Relaxed structures from a DFT study of interstitial H in amorphous InGaZnO4 (cooled at 270 K/ps)

They can include metastable forms and reference structures, such as a clean host or a free molecule. Learned potentials proposed many of the starting structures, and made any amorphous part.

A periodic cell (Ga24HIn24O96Zn24, charge +1), relaxed in r2SCAN:
169
Lattice="13.0541 0 0 0 13.0541 0 0 0 13.0541" pbc="T T T"
O 11.222 4.203 0.227
O 4.346 11.793 0.218
O 9.778 1.977 0.3
In 4.667 6.792 0.45
O 10.018 11.779 0.45
O 7.192 10.28 0.63
O 9.608 8.181 0.755
Zn 3.744 3.426 0.966
Zn 6.707 4.549 0.959
In 2.544 12.67 1.011
O 0.351 12.198 1.053
O 0.107 2.424 1.164
O 2.178 10.019 1.231
Ga 11.303 2.621 1.3
O 4.734 9.224 1.282
In 9.131 10.127 1.338
Zn 9.441 0.322 1.354
O 8.753 4.874 1.363
Zn 6.628 1.656 1.636
Ga 0.404 10.153 1.607
O 3.092 1.591 1.67
O 6.261 6.276 1.696
Zn 12.288 7.004 1.779
In 5.579 11.085 1.9
O 5.657 3.278 2.012
O 0.4 5.306 2.035
Zn 9.36 6.673 1.96
O 3.097 7.019 2.001
Ga 3.181 8.846 2.247
O 5.771 0.11 2.492
O 11.089 0.672 2.51
O 12.953 8.611 2.508
O 2.863 4.258 2.622
O 8.29 1.2 2.651
Ga 12.617 12.797 2.659
In 1.604 2.5 2.823
Ga 2.003 5.866 2.861
O 3.254 12.068 2.892
O 10.967 3.293 3.01
Zn 9.154 4.239 3.116
O 10.991 6.363 3.113
O 10.036 10.03 3.169
O 0.034 11.096 3.336
Zn 4.127 0.716 3.394
Ga 6.617 6.417 3.456
Zn 4.588 3.868 3.579
O 6.934 10.935 3.559
O 8.415 6.121 3.728
O 0.739 0.659 3.785
In 12.371 4.769 3.829
O 3.255 8.978 4.014
In 7.119 0.014 4.148
In 9.969 1.581 4.143
O 6.252 8.08 4.093
In 11.927 9.342 4.143
Zn 1.784 11.989 4.078
O 3.615 2.308 4.372
O 5.213 5.571 4.368
O 1.071 6.265 4.426
O 0.722 3.282 4.622
Ga 9.437 10.877 4.676
O 9.121 12.684 4.696
O 9.039 3.363 4.796
Ga 6.716 9.66 4.882
In 9.961 6.497 5.148
In 4.455 7.603 5.142
O 5.269 12.82 5.343
Zn 13.037 1.625 5.416
Zn 2.301 9.71 5.5
O 6.99 1.798 5.594
O 11.405 5.054 5.641
O 10.86 8.292 5.588
O 11.098 10.937 5.589
O 0.435 9.079 5.669
O 8.295 9.94 5.776
O 11.218 1.456 5.945
Ga 1.212 7.344 5.903
O 5.206 9.641 5.945
O 2.385 11.581 5.854
In 2.56 2.994 6.06
Ga 7.951 3.252 6.236
O 3.281 4.932 6.336
Zn 4.362 11.406 6.267
Zn 5.132 4.985 6.354
Ga 5.577 1.139 6.508
O 2.857 8.042 6.459
Zn 10.653 12.569 6.509
O 1.282 1.332 6.929
O 6.864 4.549 6.855
O 8.944 6.951 6.911
Zn 9.469 8.813 6.909
Zn 12.298 10.113 6.918
O 5.392 6.944 7.05
O 4.248 2.192 7.181
Zn 1.218 12.454 7.177
In 12.505 4.775 7.294
O 9.25 0.484 7.373
O 0.747 6.499 7.467
O 1.279 3.813 7.729
O 12.299 12.133 7.663
Ga 10.456 1.887 7.757
O 9.107 3.218 7.787
In 7.259 6.453 7.889
Zn 2.475 5.439 8.005
In 4.929 8.825 7.964
O 4.681 10.946 8.148
O 6.13 0.56 8.266
O 11.922 2.96 8.422
O 12.626 9.227 8.611
Ga 1.059 2.221 8.661
O 9.678 9.729 8.671
O 1.881 11.573 8.711
O 6.903 8.522 8.78
Zn 8.125 0.295 8.855
O 11.786 5.667 9.098
Zn 12.87 7.245 9.07
In 4.531 1.787 9.178
Ga 5.673 11.972 9.195
O 3.468 8.621 9.407
Ga 12.095 12.813 9.389
O 10.607 0.865 9.496
Ga 8.536 3.701 9.477
In 1.695 9.7 9.51
Ga 8.015 9.777 9.523
O 7.544 5.221 9.573
O 7.43 11.562 9.58
Ga 11.198 9.759 9.693
O 0.536 0.794 9.773
O 2.615 2.351 9.794
O 2.999 5.526 9.811
Ga 11.692 4.096 9.99
O 8.047 1.98 10.254
O 4.526 12.959 10.348
In 2.329 12.632 10.417
O 11.736 11.342 10.475
O 5.261 3.032 10.606
Zn 2.903 7.203 10.627
O 0.897 7.977 10.569
H 5.083 9.29 10.637
O 10.017 3.702 10.705
O 11.158 8.472 11.036
O 13 3.634 11.132
In 3.425 4.036 11.137
Zn 7.296 5.975 11.338
O 8.384 9.15 11.284
O 5.415 9.952 11.273
O 2.094 10.736 11.311
In 10.177 1.629 11.364
Ga 6.775 2.583 11.538
O 9.243 6.176 11.798
O 11.983 0.746 12.032
Ga 9.65 7.915 11.969
Ga 12.805 8.303 11.995
In 0.721 1.911 12.144
Zn 5.122 0.073 12.211
O 2.256 0.547 12.213
O 7.593 4.081 12.243
O 6.301 7.358 12.169
O 3.305 7.831 12.337
Ga 6.78 9.115 12.308
In 3.537 9.887 12.529
In 11.902 11.796 12.555
O 2.049 3.646 12.686
Ga 9.495 4.56 12.702
O 6.439 1.274 12.752
O 4.585 4.768 12.81
O 12.659 6.776 12.941
In 0.212 4.75 13.011
O 12.569 9.836 13.018

A periodic cell (Ga24HIn24O96Zn24, charge +1), relaxed in HSE06:
169
Lattice="13.0541 0 0 0 13.0541 0 0 0 13.0541" pbc="T T T"
O 11.213 4.221 0.233
O 4.341 11.805 0.23
O 9.817 1.966 0.292
In 4.668 6.777 0.439
O 10.038 11.767 0.45
O 7.207 10.276 0.644
O 9.604 8.189 0.753
Zn 3.73 3.437 0.962
Zn 6.72 4.552 0.98
In 2.537 12.686 1.006
O 0.348 12.194 1.057
O 0.096 2.418 1.17
O 2.173 9.99 1.236
Ga 11.302 2.646 1.305
O 4.738 9.249 1.292
In 9.148 10.13 1.332
Zn 9.467 0.324 1.352
O 8.752 4.878 1.367
Zn 6.626 1.644 1.636
Ga 0.405 10.156 1.606
O 3.065 1.605 1.66
O 6.234 6.268 1.712
Zn 12.29 7 1.782
In 5.592 11.091 1.895
O 5.655 3.274 2.004
O 0.393 5.3 2.021
Zn 9.348 6.681 1.964
O 3.09 7.016 1.98
Ga 3.195 8.836 2.246
O 5.763 0.105 2.501
O 11.084 0.659 2.538
O 12.894 8.634 2.497
O 8.285 1.175 2.648
O 2.851 4.253 2.616
Ga 12.617 12.797 2.66
In 1.591 2.502 2.823
Ga 1.998 5.861 2.836
O 3.218 12.096 2.88
O 10.973 3.29 3.017
Zn 9.186 4.26 3.13
O 10.98 6.336 3.106
O 10.015 10.059 3.17
O 0.031 11.099 3.333
Zn 4.111 0.733 3.364
Ga 6.61 6.423 3.465
Zn 4.582 3.874 3.567
O 6.904 10.94 3.566
O 8.409 6.128 3.735
O 0.729 0.666 3.783
In 12.376 4.77 3.827
O 3.278 8.98 4.005
In 9.953 1.568 4.142
O 6.255 8.08 4.109
In 11.906 9.367 4.138
Zn 1.774 12.004 4.088
In 7.106 0.009 4.151
O 3.616 2.313 4.371
O 5.201 5.583 4.372
O 1.066 6.257 4.397
O 0.721 3.283 4.608
Ga 9.426 10.888 4.686
O 9.096 12.688 4.707
O 9.031 3.34 4.79
Ga 6.706 9.668 4.883
In 9.965 6.507 5.143
In 4.464 7.622 5.152
Zn 13.032 1.638 5.416
O 5.294 12.8 5.37
Zn 2.28 9.678 5.48
O 6.979 1.797 5.601
O 11.42 5.084 5.635
O 10.825 8.312 5.554
O 11.088 10.938 5.592
O 0.415 9.054 5.653
O 8.281 9.949 5.773
O 11.21 1.454 5.939
Ga 1.196 7.319 5.882
O 2.375 11.547 5.854
O 5.205 9.63 5.959
In 2.574 2.97 6.061
Ga 7.942 3.251 6.227
Zn 4.353 11.394 6.269
O 3.289 4.879 6.376
Zn 5.134 5.013 6.351
O 2.84 8.002 6.419
Ga 5.588 1.122 6.523
Zn 10.677 12.574 6.516
O 6.869 4.56 6.838
O 1.299 1.327 6.915
O 8.946 6.947 6.903
Zn 9.446 8.815 6.904
Zn 12.305 10.108 6.912
O 5.408 6.959 7.057
O 4.237 2.138 7.196
Zn 1.238 12.448 7.193
In 12.484 4.773 7.3
O 9.271 0.465 7.401
O 0.734 6.483 7.448
O 1.246 3.793 7.725
O 12.316 12.128 7.667
Ga 10.441 1.892 7.754
O 9.074 3.199 7.786
In 7.271 6.443 7.877
Zn 2.447 5.414 8.014
In 4.97 8.832 7.979
O 4.709 10.941 8.151
O 6.141 0.564 8.284
O 11.869 2.991 8.406
O 12.629 9.233 8.613
Ga 1.107 2.205 8.651
O 9.682 9.722 8.681
O 1.899 11.572 8.732
O 6.924 8.52 8.786
Zn 8.133 0.295 8.874
O 11.802 5.673 9.105
Zn 12.884 7.255 9.055
In 4.549 1.79 9.188
Ga 5.68 11.979 9.195
O 3.471 8.616 9.369
Ga 12.101 12.82 9.389
O 10.624 0.88 9.508
Ga 8.532 3.695 9.478
In 1.723 9.706 9.522
Ga 8.024 9.779 9.535
O 7.55 5.222 9.561
O 7.429 11.558 9.595
O 0.553 0.792 9.743
Ga 11.206 9.763 9.693
O 2.639 2.357 9.787
O 2.982 5.521 9.822
Ga 11.683 4.099 9.979
O 8.047 1.991 10.262
O 4.526 12.961 10.345
In 2.335 12.629 10.429
O 11.737 11.348 10.47
O 5.259 3.028 10.618
Zn 2.92 7.216 10.613
O 0.904 7.997 10.563
O 10.012 3.708 10.703
H 5.09 9.285 10.665
O 11.16 8.485 11.044
In 3.417 4.035 11.132
O 12.954 3.614 11.15
Zn 7.306 5.978 11.327
O 8.382 9.151 11.292
O 5.418 9.941 11.3
O 2.136 10.735 11.31
In 10.221 1.651 11.364
Ga 6.78 2.587 11.544
O 9.247 6.187 11.8
O 12.006 0.73 12.009
Ga 9.653 7.923 11.97
Ga 12.812 8.309 11.989
Zn 5.14 0.057 12.204
O 2.223 0.542 12.212
In 0.713 1.919 12.166
O 6.322 7.353 12.195
O 7.592 4.086 12.25
O 3.35 7.843 12.32
Ga 6.786 9.111 12.326
In 11.908 11.793 12.549
In 3.543 9.89 12.554
O 6.445 1.272 12.747
O 2.022 3.658 12.662
Ga 9.489 4.577 12.705
O 4.554 4.772 12.798
O 12.679 6.785 12.936
In 0.197 4.762 12.994
O 12.597 9.848 13

A periodic cell (Ga24HIn24O96Zn24, charge +1), relaxed in r2SCAN:
169
Lattice="13.0541 0 0 0 13.0541 0 0 0 13.0541" pbc="T T T"
O 11.218 4.274 0.209
O 9.735 2.023 0.289
O 4.338 11.867 0.294
In 4.757 6.784 0.535
O 9.968 11.793 0.462
O 7.179 10.297 0.662
O 9.623 8.203 0.758
Zn 3.769 3.454 1.037
O 0.32 12.197 1.045
In 2.509 12.741 1.027
O 0.026 2.395 1.094
Zn 6.812 4.57 1.06
O 2.156 9.935 1.096
O 4.705 9.189 1.191
Ga 11.238 2.688 1.259
Zn 9.424 0.358 1.355
O 8.818 4.87 1.379
In 9.116 10.135 1.367
Ga 0.408 10.181 1.575
Zn 6.637 1.686 1.717
O 6.366 6.33 1.741
O 3.078 1.628 1.785
O 3.017 7.002 1.818
Zn 12.359 6.992 1.784
In 5.563 11.079 1.929
O 5.675 3.329 2.03
O 0.45 5.22 2.008
Zn 9.409 6.678 1.956
Ga 3.144 8.83 2.182
O 5.76 0.113 2.504
O 11.058 0.64 2.537
O 12.993 8.626 2.483
O 8.291 1.223 2.675
In 1.446 2.545 2.696
O 2.899 4.206 2.741
Ga 12.592 12.783 2.666
Ga 2.04 5.832 2.835
O 3.196 12.047 2.873
O 10.999 3.298 3.007
Zn 9.184 4.228 3.147
O 11.044 6.393 3.106
O 10.025 9.999 3.192
O 0.052 11.094 3.329
Zn 4.104 0.671 3.439
Ga 6.674 6.431 3.525
O 6.874 10.925 3.598
Zn 4.677 3.832 3.652
O 8.47 6.115 3.738
O 0.725 0.678 3.759
In 12.393 4.791 3.824
O 3.317 8.933 3.937
In 11.948 9.338 4.118
Zn 1.775 12.01 4.124
In 7.074 0.012 4.185
In 9.955 1.557 4.156
O 6.3 8.079 4.188
O 5.229 5.588 4.365
O 1.07 6.285 4.358
O 3.992 2.249 4.626
O 0.763 3.268 4.601
Ga 9.445 10.877 4.691
O 9.081 12.664 4.667
O 9.07 3.356 4.831
Ga 6.686 9.691 4.959
In 10 6.5 5.157
In 4.476 7.571 5.156
O 5.148 12.828 5.312
Zn 13.023 1.628 5.414
O 6.888 1.855 5.438
Zn 2.383 9.708 5.439
O 11.45 5.076 5.633
O 10.895 8.302 5.599
O 0.473 9.082 5.625
O 11.127 10.942 5.562
O 8.294 9.972 5.814
Ga 1.221 7.333 5.869
O 2.414 11.558 5.878
O 11.208 1.444 5.953
In 2.538 3.06 6.009
O 5.187 9.673 6.029
Ga 5.294 1.391 6.226
Ga 7.881 3.223 6.199
O 3.188 5.031 6.263
Zn 5.046 4.939 6.401
O 2.859 8.03 6.378
Zn 4.454 11.486 6.504
Zn 10.722 12.565 6.508
O 6.825 4.569 6.774
O 1.334 1.313 6.866
O 8.948 6.94 6.897
Zn 9.473 8.799 6.886
Zn 12.309 10.071 6.875
O 5.339 6.899 7.08
Zn 1.199 12.425 7.132
O 9.237 0.395 7.314
O 4.232 2.503 7.253
In 12.478 4.773 7.336
O 0.739 6.494 7.441
O 12.315 12.138 7.673
Ga 10.342 1.867 7.781
O 8.944 3.137 7.795
O 1.259 3.765 7.771
In 7.245 6.423 7.845
O 6.007 0.617 7.916
Zn 2.446 5.418 7.994
In 4.874 8.755 8.018
O 4.594 10.837 8.349
Zn 7.742 12.959 8.27
O 11.719 3.068 8.373
Ga 1.236 2.131 8.617
O 12.643 9.259 8.601
O 9.7 9.7 8.642
O 1.853 11.711 8.748
O 6.895 8.43 8.769
Zn 12.868 7.296 9.038
In 4.751 1.694 9.127
O 11.81 5.718 9.141
O 3.2 8.444 9.187
O 7.337 11.42 9.437
Ga 12.081 12.861 9.388
O 10.602 0.905 9.458
Ga 8.462 3.694 9.49
Ga 8.028 9.69 9.454
In 1.7 9.81 9.481
O 7.492 5.233 9.566
Ga 11.206 9.79 9.678
O 0.474 0.9 9.801
O 2.751 2.036 9.754
O 2.889 5.392 9.836
Ga 5.51 11.376 9.804
Ga 11.636 4.108 9.975
O 8 2.073 10.376
In 2.415 12.799 10.399
O 4.651 12.925 10.449
Zn 2.618 7.125 10.466
O 11.739 11.366 10.461
O 5.235 2.997 10.643
O 0.86 8.058 10.603
O 9.969 3.754 10.729
O 11.131 8.5 11.027
O 12.981 3.664 11.097
In 3.433 3.95 11.175
O 2.213 10.823 11.25
In 10.013 1.619 11.311
Zn 7.274 6.047 11.314
O 8.379 9.193 11.259
O 5.451 10.165 11.257
H 4.534 7.876 11.502
Ga 6.751 2.671 11.625
O 9.207 6.232 11.793
O 11.847 0.751 11.997
O 3.671 7.848 11.974
Ga 9.622 7.963 11.972
Ga 12.744 8.335 12.01
In 0.591 1.888 12.057
O 6.263 7.463 12.137
Ga 6.76 9.253 12.235
Zn 5.194 0.119 12.305
O 2.162 0.579 12.253
O 7.537 4.202 12.289
In 3.625 10.015 12.475
In 11.838 11.819 12.551
O 2.03 3.59 12.689
Ga 9.486 4.597 12.655
O 6.452 1.359 12.844
O 4.525 4.812 12.846
In 0.214 4.752 12.954
O 12.74 6.8 12.953
O 12.517 9.867 13.017

A periodic cell (Ga24HIn24O96Zn24, charge +1), relaxed in HSE06:
169
Lattice="13.0541 0 0 0 13.0541 0 0 0 13.0541" pbc="T T T"
O 11.217 4.285 0.224
O 9.791 2.025 0.301
O 4.332 11.882 0.304
In 4.735 6.765 0.512
O 9.992 11.793 0.462
O 7.2 10.299 0.666
O 9.633 8.212 0.765
Zn 3.735 3.46 0.969
In 2.501 12.747 1.027
Zn 6.805 4.573 1.065
O 2.157 9.96 1.102
O 0.313 12.205 1.054
O 0.066 2.414 1.162
O 4.715 9.237 1.181
Ga 11.28 2.71 1.282
Zn 9.455 0.372 1.357
O 8.803 4.882 1.383
In 9.138 10.143 1.35
Ga 0.406 10.196 1.567
O 3.074 1.639 1.674
Zn 6.615 1.691 1.718
O 6.326 6.328 1.736
Zn 12.315 7.013 1.762
O 3.012 7.051 1.783
In 5.588 11.095 1.906
O 5.661 3.339 2.029
O 0.398 5.292 1.976
Zn 9.383 6.689 1.967
Ga 3.167 8.865 2.168
O 5.746 0.117 2.525
O 12.926 8.657 2.456
O 11.058 0.635 2.572
O 2.862 4.282 2.612
O 8.277 1.204 2.669
Ga 12.602 12.802 2.672
In 1.581 2.518 2.812
Ga 1.998 5.883 2.764
O 3.167 12.088 2.877
O 10.986 3.305 3.017
O 11.016 6.382 3.106
Zn 9.202 4.252 3.156
O 10.003 10.034 3.186
O 0.047 11.102 3.325
Zn 4.098 0.688 3.43
Ga 6.654 6.436 3.514
Zn 4.575 3.878 3.59
O 6.853 10.938 3.589
O 8.447 6.123 3.749
O 0.721 0.676 3.784
In 12.395 4.787 3.806
O 3.327 8.967 3.919
In 11.921 9.365 4.101
Zn 1.76 12.018 4.133
In 7.078 0.01 4.168
In 9.939 1.556 4.155
O 6.295 8.091 4.159
O 1.07 6.28 4.321
O 3.615 2.313 4.371
O 5.2 5.607 4.352
O 0.723 3.291 4.601
Ga 9.437 10.893 4.697
O 9.064 12.675 4.684
O 9.05 3.338 4.822
Ga 6.682 9.698 4.936
In 10.004 6.516 5.144
In 4.484 7.62 5.141
Zn 13.004 1.661 5.41
Zn 2.329 9.667 5.414
O 5.216 12.797 5.379
O 6.907 1.831 5.489
O 11.461 5.11 5.619
O 10.859 8.33 5.569
O 0.439 9.046 5.604
O 11.119 10.945 5.558
Ga 1.194 7.3 5.838
O 8.278 9.977 5.797
O 2.396 11.516 5.877
O 11.191 1.449 5.951
O 5.187 9.644 6.016
In 2.563 2.96 6.056
Ga 7.892 3.231 6.207
O 3.234 4.893 6.329
O 2.837 7.976 6.321
Zn 5.081 4.998 6.352
Ga 5.522 1.183 6.467
Zn 4.393 11.421 6.468
Zn 10.761 12.575 6.504
O 6.835 4.567 6.782
O 1.297 1.306 6.882
O 8.944 6.934 6.88
Zn 9.438 8.799 6.878
Zn 12.289 10.038 6.862
O 5.378 6.927 7.056
O 4.216 2.216 7.213
Zn 1.212 12.423 7.158
In 12.464 4.757 7.319
O 9.28 0.365 7.36
O 0.729 6.469 7.413
O 12.326 12.113 7.685
Ga 10.343 1.864 7.788
O 8.94 3.123 7.808
O 1.227 3.745 7.775
In 7.263 6.409 7.846
Zn 2.418 5.386 7.986
In 4.93 8.76 8.026
O 6.158 0.633 8.141
O 4.697 10.836 8.328
O 11.708 3.069 8.371
Zn 7.893 12.934 8.463
Ga 1.211 2.127 8.634
O 12.642 9.255 8.599
O 9.697 9.684 8.651
O 1.93 11.68 8.733
O 6.919 8.413 8.784
Zn 12.88 7.285 9.019
O 11.826 5.704 9.124
O 3.223 8.463 9.138
In 4.706 1.668 9.181
Ga 12.068 12.854 9.387
O 10.61 0.918 9.486
Ga 8.475 3.69 9.505
Ga 8.044 9.665 9.491
In 1.713 9.795 9.47
O 7.373 11.397 9.539
O 7.508 5.232 9.563
Ga 11.209 9.787 9.675
O 0.489 0.85 9.772
O 2.73 2.094 9.766
O 2.901 5.416 9.821
Ga 5.529 11.384 9.82
Ga 11.644 4.108 9.97
O 8.036 2.08 10.411
Zn 2.67 7.156 10.442
In 2.368 12.767 10.409
O 11.719 11.367 10.46
O 4.605 12.904 10.457
O 0.878 8.056 10.579
O 5.23 2.988 10.651
O 9.981 3.767 10.731
O 11.138 8.506 11.028
O 12.943 3.636 11.126
In 3.42 3.965 11.135
O 2.21 10.794 11.239
In 10.066 1.655 11.333
Zn 7.28 6.047 11.317
O 8.38 9.166 11.284
O 5.454 10.176 11.276
H 4.568 7.909 11.531
Ga 6.756 2.671 11.625
O 9.207 6.235 11.81
O 11.885 0.754 11.997
O 3.69 7.88 11.967
Ga 9.643 7.957 11.984
Ga 12.764 8.348 11.987
In 0.608 1.912 12.145
O 6.252 7.466 12.141
O 2.125 0.548 12.241
Zn 5.164 0.14 12.304
O 7.539 4.199 12.294
Ga 6.756 9.251 12.252
In 3.628 10.038 12.479
In 11.848 11.828 12.544
O 2.01 3.627 12.638
Ga 9.486 4.606 12.675
O 6.438 1.365 12.84
O 4.506 4.824 12.799
In 0.201 4.775 12.947
O 12.725 6.814 12.921
O 12.555 9.888 12.983

A periodic cell (Ga24HIn24O96Zn24, charge -1), relaxed in r2SCAN:
169
Lattice="13.0541 0 0 0 13.0541 0 0 0 13.0541" pbc="T T T"
O 12.252 9.943 0.099
O 11.203 4.11 0.206
O 9.695 1.988 0.337
O 4.36 11.831 0.275
In 4.719 6.843 0.413
O 9.894 11.871 0.444
O 7.243 10.259 0.666
O 9.686 8.168 0.783
Zn 3.714 3.448 0.965
Zn 6.72 4.607 1.006
O 0.333 12.3 1.024
In 2.515 12.624 1.041
O 0.092 2.375 1.205
O 4.732 9.247 1.239
O 2.192 10.188 1.218
Ga 11.278 2.567 1.312
In 9.217 10.121 1.29
Zn 9.341 0.363 1.398
O 8.782 4.899 1.392
Ga 0.382 10.152 1.52
O 3.101 1.61 1.665
Zn 6.603 1.733 1.741
O 6.273 6.339 1.722
Zn 12.235 7.043 1.654
O 0.37 5.358 1.917
O 3.073 7.089 1.918
In 5.624 11.081 1.886
Zn 9.368 6.689 1.983
O 5.659 3.366 2.075
Ga 3.154 8.924 2.189
O 13.035 8.569 2.448
O 5.773 0.126 2.518
O 11.067 0.688 2.505
O 2.829 4.283 2.599
Ga 12.615 12.818 2.644
O 8.265 1.272 2.719
Ga 1.977 5.907 2.729
In 1.601 2.484 2.835
O 10.967 3.313 3.012
O 3.214 12.129 2.952
Zn 9.147 4.227 3.138
O 11.023 6.449 3.133
O 10.026 9.987 3.183
O 0.014 11.087 3.271
Zn 4.116 0.737 3.397
Ga 6.633 6.449 3.485
Zn 4.54 3.928 3.597
O 6.892 10.948 3.595
O 8.43 6.131 3.749
O 0.709 0.646 3.826
In 12.395 4.792 3.77
O 3.354 9.073 3.952
In 11.941 9.314 4.027
Zn 1.759 11.981 4.135
In 7.094 0.007 4.183
In 9.966 1.582 4.168
O 6.316 8.107 4.166
O 1.061 6.203 4.323
O 3.6 2.337 4.365
O 5.197 5.625 4.374
O 0.709 3.276 4.628
O 9.115 12.666 4.635
Ga 9.484 10.882 4.694
O 9.053 3.379 4.835
Ga 6.696 9.717 4.944
In 10.009 6.518 5.14
In 4.484 7.657 5.137
Zn 2.3 9.669 5.447
O 5.251 12.779 5.415
Zn 13.023 1.632 5.452
O 6.929 1.826 5.502
O 0.443 8.97 5.525
O 11.45 5.089 5.6
O 10.884 8.35 5.637
O 11.162 10.931 5.566
Ga 1.209 7.244 5.816
O 8.305 9.985 5.804
O 11.195 1.45 5.946
O 2.377 11.519 5.907
O 5.209 9.656 6.039
In 2.562 2.968 6.085
Ga 7.898 3.236 6.221
O 3.231 4.922 6.342
O 2.826 7.96 6.324
Zn 5.077 5.019 6.364
Ga 5.556 1.167 6.502
Zn 4.372 11.423 6.485
Zn 10.792 12.538 6.536
O 6.822 4.555 6.811
Zn 12.115 9.684 6.773
O 1.31 1.302 6.926
O 8.951 6.927 6.879
Zn 9.377 8.796 6.935
O 5.398 6.946 7.071
O 4.231 2.205 7.212
Zn 1.152 12.389 7.181
O 9.278 0.357 7.328
In 12.486 4.719 7.284
O 0.716 6.454 7.403
O 12.316 12.264 7.73
Ga 10.363 1.836 7.786
O 8.971 3.121 7.805
O 1.261 3.766 7.801
In 7.27 6.406 7.868
Zn 2.434 5.441 8.017
In 5.008 8.799 8.072
O 6.212 0.675 8.184
O 4.781 10.894 8.338
O 11.774 2.991 8.361
O 12.651 9.238 8.542
Zn 7.944 12.966 8.52
Ga 1.198 2.146 8.677
O 9.765 9.706 8.666
O 1.947 11.638 8.727
O 7.026 8.45 8.765
O 11.769 5.657 9.067
Zn 12.877 7.211 9.076
O 3.301 8.483 9.149
In 4.692 1.671 9.2
Ga 12.07 12.904 9.439
O 10.559 0.909 9.517
Ga 8.482 3.667 9.508
In 1.695 9.727 9.462
O 7.543 5.227 9.577
Ga 8.134 9.685 9.556
O 7.452 11.426 9.591
Ga 11.295 9.791 9.705
O 2.734 2.18 9.789
O 2.966 5.482 9.82
O 0.521 0.861 9.853
Ga 11.65 4.071 9.949
Ga 5.594 11.41 9.861
O 8.008 2.058 10.408
In 2.369 12.692 10.435
O 0.907 7.959 10.477
O 11.766 11.394 10.486
O 4.614 12.915 10.469
O 5.249 3.034 10.626
Zn 2.863 7.217 10.561
O 9.989 3.733 10.707
O 11.307 8.521 11.043
O 12.983 3.624 11.078
In 3.42 3.998 11.135
Zn 7.364 6.072 11.32
O 8.511 9.131 11.316
O 5.539 10.16 11.26
O 2.187 10.745 11.263
In 10.031 1.649 11.378
Ga 6.741 2.686 11.628
O 9.29 6.201 11.801
O 11.883 0.814 12.042
Ga 9.858 7.896 12
Ga 12.995 8.295 12.125
In 0.671 1.904 12.171
O 6.377 7.433 12.182
O 3.479 7.868 12.196
Ga 6.833 9.204 12.235
Zn 5.07 0.2 12.347
O 2.242 0.559 12.253
O 7.566 4.196 12.294
In 3.67 9.913 12.429
In 11.807 11.877 12.584
O 1.997 3.658 12.658
Ga 9.502 4.586 12.708
O 4.555 4.786 12.826
O 12.252 6.693 12.794
O 6.373 1.409 12.867
In 0.123 4.79 12.905
H 1.206 8.383 13.037
